Relaxed structures: Fddd TiSi2(111) on I4/mcm BaTe2(100)

6 cells of TiSi2(111) on 2 of BaTe2(100), with [01-1] along [011]; the film is strained by −1.4% and −3.2% in the plane and +1.1% along its normal. The learned potential PET-MAD placed the film on the substrate, for up to three pairs of terminations. DFT then relaxed up to 6 Å on each side of the interface, with the rest of the substrate held and the rest of the film rigid, and the same atoms of each slab alone.

The interface (28 Ba, 96 Si, 56 Te and 48 Ti atoms), relaxed in r2SCAN+rVV10:
228
Lattice="7.2063 8.9406 0 -7.2063 8.9406 0 0 0 53.76" pbc="T T F"
Te -2.487 4.472 7.115
Te -4.718 8.947 7.118
Te 2.488 8.947 7.118
Te -2.487 13.412 7.115
Ba 0 2.237 8.27
Ba 0.005 6.707 8.266
Ba 0 11.177 8.27
Ba 0.005 15.647 8.266
Te 2.7 4.472 9.022
Te -2.697 8.939 9.024
Te 4.51 8.939 9.024
Te 2.7 13.412 9.022
Te -0.953 4.476 10.768
Te -6.254 8.94 10.768
Te 0.953 8.94 10.768
Te -0.953 13.417 10.768
Ba -3.604 6.705 11.74
Ba 3.602 6.705 11.74
Ba -3.605 11.175 11.74
Ba 3.601 11.175 11.74
Te 0.987 4.47 12.755
Te -0.987 8.941 12.755
Te 6.219 8.941 12.755
Te 0.987 13.411 12.755
Te -2.616 4.47 14.384
Te -4.59 8.941 14.384
Te 2.616 8.941 14.384
Te -2.616 13.411 14.384
Ba 0 2.235 15.371
Ba 0 6.705 15.371
Ba 0 11.176 15.371
Ba 0 15.646 15.371
Te 2.616 4.47 16.358
Te -2.616 8.941 16.358
Te 4.59 8.941 16.358
Te 2.616 13.411 16.358
Te -0.987 4.47 17.987
Te -6.219 8.941 17.987
Te 0.987 8.941 17.987
Te -0.987 13.411 17.987
Ba -3.603 6.705 18.974
Ba 3.603 6.705 18.974
Ba -3.603 11.176 18.974
Ba 3.603 11.176 18.974
Te 0.987 4.47 19.962
Te -0.987 8.941 19.962
Te 6.219 8.941 19.962
Te 0.987 13.411 19.962
Te -2.616 4.47 21.59
Te -4.59 8.941 21.59
Te 2.616 8.941 21.59
Te -2.616 13.411 21.59
Ba 0 2.235 22.577
Ba 0 6.705 22.577
Ba 0 11.176 22.577
Ba 0 15.646 22.577
Te 2.616 4.47 23.565
Te -2.616 8.941 23.565
Te 4.59 8.941 23.565
Te 2.616 13.411 23.565
Te -0.987 4.47 25.193
Te -6.219 8.941 25.193
Te 0.987 8.941 25.193
Te -0.987 13.411 25.193
Ba 3.641 6.705 26.131
Ba 3.602 11.191 26.147
Ba -3.649 6.732 26.234
Ba -3.6 11.138 26.201
Te 1.05 4.361 27.089
Te -1.068 8.96 27.112
Te 6.204 8.958 27.152
Te 0.994 13.482 27.166
Te 2.49 8.951 28.651
Te -2.382 13.533 28.712
Te -2.595 4.369 28.818
Te -4.513 8.919 28.923
Ba -0.012 6.577 29.404
Ba 0.039 11.171 29.627
Ba 0.165 2.187 29.76
Ba 0.018 15.825 29.933
Te 2.648 4.681 30.497
Te 4.474 9.257 30.668
Te 2.445 13.47 30.753
Te -1.927 8.797 31.066
Si 4.917 7.626 32.619
Si 0.091 7.704 32.56
Si -4.701 7.771 32.638
Si 3.792 12.191 32.636
Si 1.499 3.243 32.737
Si -1.053 12.228 32.662
Si 3.028 5.025 33.14
Si -1.815 4.879 33.282
Si 1.705 9.307 33.343
Si 6.532 9.325 33.288
Si 0.566 13.864 33.307
Si -3.116 9.415 33.392
Ti -4.271 5.488 33.568
Ti -0.708 9.934 33.623
Ti 4.092 9.919 33.569
Ti 0.552 5.471 33.66
Ti -5.532 9.916 33.677
Ti -1.84 14.423 33.714
Ti -0.711 2.769 34.445
Ti 1.699 11.695 34.426
Ti -3.139 11.758 34.432
Ti -1.915 7.233 34.461
Ti 2.913 7.245 34.472
Ti 0.478 16.179 34.484
Si -4.336 7.796 35.011
Si 0.498 7.834 34.975
Si 5.303 7.87 35.022
Si -0.709 12.295 35.021
Si 4.111 12.328 35.019
Si 1.649 3.369 35.081
Si 0.449 0.69 35.822
Si -0.749 5.159 35.8
Si 4.053 5.172 35.812
Si -1.918 9.648 35.816
Si 2.868 9.631 35.795
Si 1.665 14.097 35.782
Si -3.13 5.718 36.115
Si 1.671 5.732 36.111
Si -4.332 10.185 36.098
Si 0.488 10.191 36.116
Si 5.275 10.213 36.123
Si -0.732 14.665 36.123
Si 0.379 3.008 37.087
Si -5.622 7.481 37.061
Si -0.803 7.479 37.054
Si 3.996 7.483 37.068
Si -2.019 11.948 37.067
Si 2.788 11.95 37.051
Ti -2.011 3.661 37.397
Ti 2.799 3.654 37.394
Ti -3.198 8.121 37.38
Ti 1.603 8.131 37.399
Ti 6.4 8.13 37.401
Ti 0.399 12.597 37.387
Ti 0.375 5.415 38.299
Ti -5.63 9.886 38.299
Ti -0.826 9.886 38.299
Ti 3.978 9.886 38.299
Ti -2.027 14.356 38.299
Ti 2.777 14.356 38.299
Si -0.825 1.573 38.651
Si -2.026 6.044 38.651
Si 2.778 6.044 38.651
Si -3.227 10.514 38.651
Si 1.577 10.514 38.651
Si 0.376 14.984 38.651
Si 1.548 3.342 39.573
Si -4.457 7.812 39.573
Si 0.347 7.812 39.573
Si 5.151 7.812 39.573
Si -0.854 12.283 39.573
Si 3.95 12.283 39.573
Si -0.869 3.886 39.871
Si -2.07 8.356 39.871
Si 2.734 8.356 39.871
Si -3.271 12.827 39.871
Si 1.533 12.827 39.871
Si 0.332 17.297 39.871
Si -3.301 5.654 40.789
Si 1.503 5.654 40.789
Si -4.502 10.125 40.789
Si 0.302 10.125 40.789
Si 5.106 10.125 40.789
Si -0.899 14.595 40.789
Ti 0.301 1.814 41.145
Ti -0.9 6.284 41.145
Ti 3.905 6.284 41.145
Ti -2.101 10.755 41.145
Ti 2.703 10.755 41.145
Ti 1.502 15.225 41.145
Ti -2.124 3.578 42.029
Ti 2.68 3.578 42.029
Ti -3.325 8.048 42.029
Ti 1.479 8.048 42.029
Ti 6.283 8.048 42.029
Ti 0.278 12.519 42.029
Si 0.294 4.236 42.372
Si -5.712 8.707 42.372
Si -0.907 8.707 42.372
Si 3.897 8.707 42.372
Si -2.108 13.177 42.372
Si 2.696 13.177 42.372
Si -0.983 1.501 43.326
Si -2.184 5.971 43.326
Si 2.62 5.971 43.326
Si -3.385 10.441 43.326
Si 1.419 10.441 43.326
Si 0.218 14.912 43.326
Si 1.416 2.058 43.621
Si -4.589 6.528 43.621
Si 0.215 6.528 43.621
Si 5.019 6.528 43.621
Si -0.986 10.999 43.621
Si 3.818 10.999 43.621
Si -1.022 3.818 44.369
Si -2.223 8.288 44.369
Si 2.581 8.288 44.369
Si -3.424 12.759 44.369
Si 1.38 12.759 44.369
Si 0.179 17.229 44.369
Ti -3.435 4.454 44.967
Ti 1.369 4.454 44.967
Ti -4.636 8.924 44.967
Ti 0.168 8.924 44.967
Ti 4.972 8.924 44.967
Ti -1.033 13.394 44.967
Ti 0.112 1.762 45.749
Ti -1.089 6.232 45.749
Ti 3.715 6.232 45.749
Ti -2.29 10.702 45.749
Ti 2.514 10.702 45.749
Ti 1.313 15.173 45.749
Si -3.53 6.749 46.138
Si 1.274 6.749 46.138
Si -4.731 11.219 46.138
Si 0.073 11.219 46.138
Si 4.877 11.219 46.138
Si -1.128 15.689 46.138
Si -0.779 3.97 46.727
Si -6.785 8.44 46.727
Si -1.98 8.44 46.727
Si 2.824 8.44 46.727
Si -3.182 12.911 46.727
Si 1.623 12.911 46.727

The strained slab of Fddd TiSi2(111) alone (96 Si and 48 Ti atoms), relaxed in r2SCAN+rVV10:
144
Lattice="7.2063 8.9406 0 -7.2063 8.9406 0 0 0 28" pbc="T T F"
Si 1.407 3.246 6.929
Si -4.598 7.716 6.929
Si 0.206 7.716 6.929
Si 5.01 7.716 6.929
Si -0.995 12.186 6.929
Si 3.81 12.186 6.929
Si -1.839 4.919 7.591
Si 2.965 4.918 7.591
Si -3.04 9.389 7.591
Si 1.764 9.389 7.591
Si 6.568 9.389 7.591
Si 0.563 13.859 7.591
Ti -4.277 5.467 7.938
Ti 0.528 5.467 7.938
Ti -5.478 9.937 7.938
Ti -0.673 9.937 7.938
Ti 4.131 9.937 7.938
Ti -1.874 14.407 7.938
Ti -0.728 2.778 8.713
Ti -1.929 7.248 8.713
Ti 2.875 7.248 8.713
Ti -3.13 11.718 8.713
Ti 1.674 11.718 8.713
Ti 0.473 16.189 8.713
Si 1.672 3.38 9.297
Si -4.333 7.85 9.297
Si 0.471 7.85 9.297
Si 5.275 7.85 9.297
Si -0.73 12.32 9.297
Si 4.074 12.321 9.297
Si 0.427 0.695 10.076
Si -0.774 5.166 10.076
Si 4.03 5.166 10.076
Si -1.975 9.636 10.076
Si 2.829 9.636 10.076
Si 1.628 14.106 10.076
Si -3.159 5.729 10.391
Si 1.645 5.729 10.391
Si -4.36 10.199 10.391
Si 0.444 10.199 10.391
Si 5.248 10.199 10.391
Si -0.757 14.67 10.391
Si 0.36 3.012 11.338
Si -5.645 7.483 11.338
Si -0.841 7.483 11.338
Si 3.964 7.483 11.338
Si -2.042 11.953 11.338
Si 2.763 11.953 11.338
Ti -2.031 3.663 11.668
Ti 2.773 3.662 11.668
Ti -3.232 8.133 11.668
Ti 1.572 8.133 11.668
Ti 6.376 8.133 11.668
Ti 0.371 12.603 11.668
Ti 0.351 5.417 12.577
Ti -5.655 9.887 12.577
Ti -0.851 9.887 12.577
Ti 3.954 9.887 12.577
Ti -2.052 14.357 12.577
Ti 2.753 14.357 12.577
Si -0.85 1.575 12.928
Si -2.051 6.045 12.928
Si 2.753 6.045 12.928
Si -3.252 10.515 12.928
Si 1.552 10.515 12.928
Si 0.351 14.986 12.928
Si 1.523 3.343 13.85
Si -4.482 7.814 13.85
Si 0.322 7.814 13.85
Si 5.126 7.813 13.85
Si -0.879 12.284 13.85
Si 3.925 12.284 13.85
Si -0.894 3.887 14.148
Si -2.095 8.358 14.148
Si 2.709 8.358 14.148
Si -3.296 12.828 14.148
Si 1.508 12.828 14.148
Si 0.307 17.298 14.148
Si -3.326 5.656 15.067
Si 1.478 5.656 15.067
Si -4.527 10.126 15.067
Si 0.277 10.126 15.067
Si 5.082 10.126 15.067
Si -0.924 14.596 15.067
Ti 0.277 1.815 15.423
Ti -0.924 6.286 15.423
Ti 3.88 6.286 15.423
Ti -2.125 10.756 15.423
Ti 2.679 10.756 15.423
Ti 1.478 15.226 15.423
Ti -2.149 3.579 16.306
Ti 2.655 3.579 16.306
Ti -3.35 8.05 16.306
Ti 1.454 8.05 16.306
Ti 6.258 8.05 16.306
Ti 0.253 12.52 16.306
Si 0.269 4.238 16.649
Si -5.736 8.708 16.649
Si -0.932 8.708 16.649
Si 3.872 8.708 16.649
Si -2.133 13.178 16.649
Si 2.671 13.178 16.649
Si -1.007 1.502 17.604
Si -2.208 5.973 17.604
Si 2.596 5.973 17.604
Si -3.409 10.443 17.604
Si 1.395 10.443 17.604
Si 0.194 14.913 17.604
Si 1.392 2.059 17.898
Si -4.613 6.53 17.898
Si 0.191 6.53 17.898
Si 4.995 6.53 17.898
Si -1.01 11 17.898
Si 3.794 11 17.898
Si -1.047 3.819 18.647
Si -2.248 8.29 18.647
Si 2.556 8.29 18.647
Si -3.449 12.76 18.647
Si 1.355 12.76 18.647
Si 0.154 17.23 18.647
Ti -3.46 4.455 19.245
Ti 1.344 4.455 19.245
Ti -4.661 8.925 19.245
Ti 0.143 8.925 19.245
Ti 4.947 8.925 19.245
Ti -1.058 13.395 19.245
Ti 0.088 1.763 20.026
Ti -1.113 6.233 20.026
Ti 3.691 6.233 20.026
Ti -2.314 10.704 20.026
Ti 2.49 10.704 20.026
Ti 1.289 15.174 20.026
Si -3.555 6.75 20.415
Si 1.249 6.75 20.415
Si -4.756 11.22 20.415
Si 0.048 11.22 20.415
Si 4.852 11.22 20.415
Si -1.153 15.691 20.415
Si -0.804 3.971 21.004
Si -2.005 8.442 21.004
Si 2.799 8.442 21.004
Si -3.206 12.912 21.004
Si 1.598 12.912 21.004
Si 0.397 17.382 21.004
